Relaxed crystal structures

CuCr2S4 (C2/m), relaxed in PBE:
{"group": "I2/m", "cell": {"a": 5.763, "b": 3.441, "c": 11.327, "beta": 89.63}, "sites": [["Cu", "2a", 0, 0, 0], ["Cr", "4i", 0.9661, 0, 0.2577], ["S", "4i", 0.3386, 0, 0.3564], ["S", "4i", 0.3333, 0, 0.8806]]}

CuCr2S4 (Pnnm), relaxed in PBE:
{"group": "Pnnm", "cell": {"a": 5.45, "b": 14.293, "c": 3.23}, "sites": [["Cu", "2b", 0, 0, -0.5], ["Cr", "4g", 0.814, 0.2498, 0], ["S", "4g", 0.4781, 0.1505, 0], ["S", "4g", 0.4797, 0.3496, 0]]}

CuCr2S4 (P21/m), relaxed in PBE:
{"group": "P2_1/m", "cell": {"a": 3.423, "b": 12.017, "c": 5.754, "beta": 101.99}, "sites": [["Cu", "2e", 0.1013, 0.25, 0.8132], ["Cr", "4f", 0.3605, 0.5725, 0.7278], ["S", "2a", 0, 0, 0], ["S", "2e", 0.6711, 0.25, 0.0867], ["S", "4f", 0.2376, 0.1106, 0.5428]]}

CuCr2S4 (P2/m), relaxed in PBE:
{"group": "P2/m", "cell": {"a": 6.959, "b": 3.309, "c": 5.696, "beta": 105.39}, "sites": [["Cu", "1h", 0.5, 0.5, 0.5], ["Cr", "1a", 0, 0, 0], ["Cr", "1c", 0, 0, 0.5], ["S", "2n", 0.8417, -0.5, 0.1984], ["S", "2m", 0.2817, 0, 0.3406]]}

CrS2 (Pnnm), relaxed in PBE:
{"group": "Pnnm", "cell": {"a": 4.887, "b": 5.746, "c": 3.446}, "sites": [["Cr", "2a", 0, 0, 0], ["S", "4g", 0.2165, 0.3659, 0]]}

CuCr2S4 (Cm), relaxed in PBE:
{"group": "Cm", "cell": {"a": 12.572, "b": 3.385, "c": 5.404, "beta": 96.07}, "sites": [["Cu", "2a", 0.804, 0, 0.257], ["Cr", "2a", 0.0248, 0, 0.1473], ["Cr", "2a", 0.2218, 0, 0.8266], ["S", "2a", 0.588, 0, 0.8524], ["S", "2a", 0.4633, 0, 0.3751], ["S", "2a", 0.1971, 0, 0.3829], ["S", "2a", 0.8528, 0, 0.8606]]}

CuCr2S4 (P21/c), relaxed in PBE:
{"group": "P2_1/c", "cell": {"a": 6.026, "b": 6.046, "c": 6.144, "beta": 87.01}, "sites": [["Cu", "2b", 0.5, 0, 0], ["Cr", "2a", 0, 0, 0], ["Cr", "2d", 0.5, 0, 0.5], ["S", "4e", 0.3096, 0.3067, 0.2954], ["S", "4e", 0.8523, 0.1506, 0.6241]]}

CuCr2S4 (Cmmm), relaxed in PBE:
{"group": "Cmmm", "cell": {"a": 6.901, "b": 9.874, "c": 3.403}, "sites": [["Cu", "2a", 0, 0, 0], ["Cr", "4f", 0.25, 0.25, 0.5], ["S", "4i", 0, 0.2891, 0], ["S", "4h", 0.2126, 0, 0.5]]}

CuCr2S4 (Pbam), relaxed in PBE:
{"group": "Pbam", "cell": {"a": 6.276, "b": 10.871, "c": 3.382}, "sites": [["Cu", "2a", 0, 0, 0], ["Cr", "4h", 0.0331, 0.3365, 0.5], ["S", "4h", 0.2654, 0.02, 0.5], ["S", "4g", 0.3794, 0.2836, 0]]}
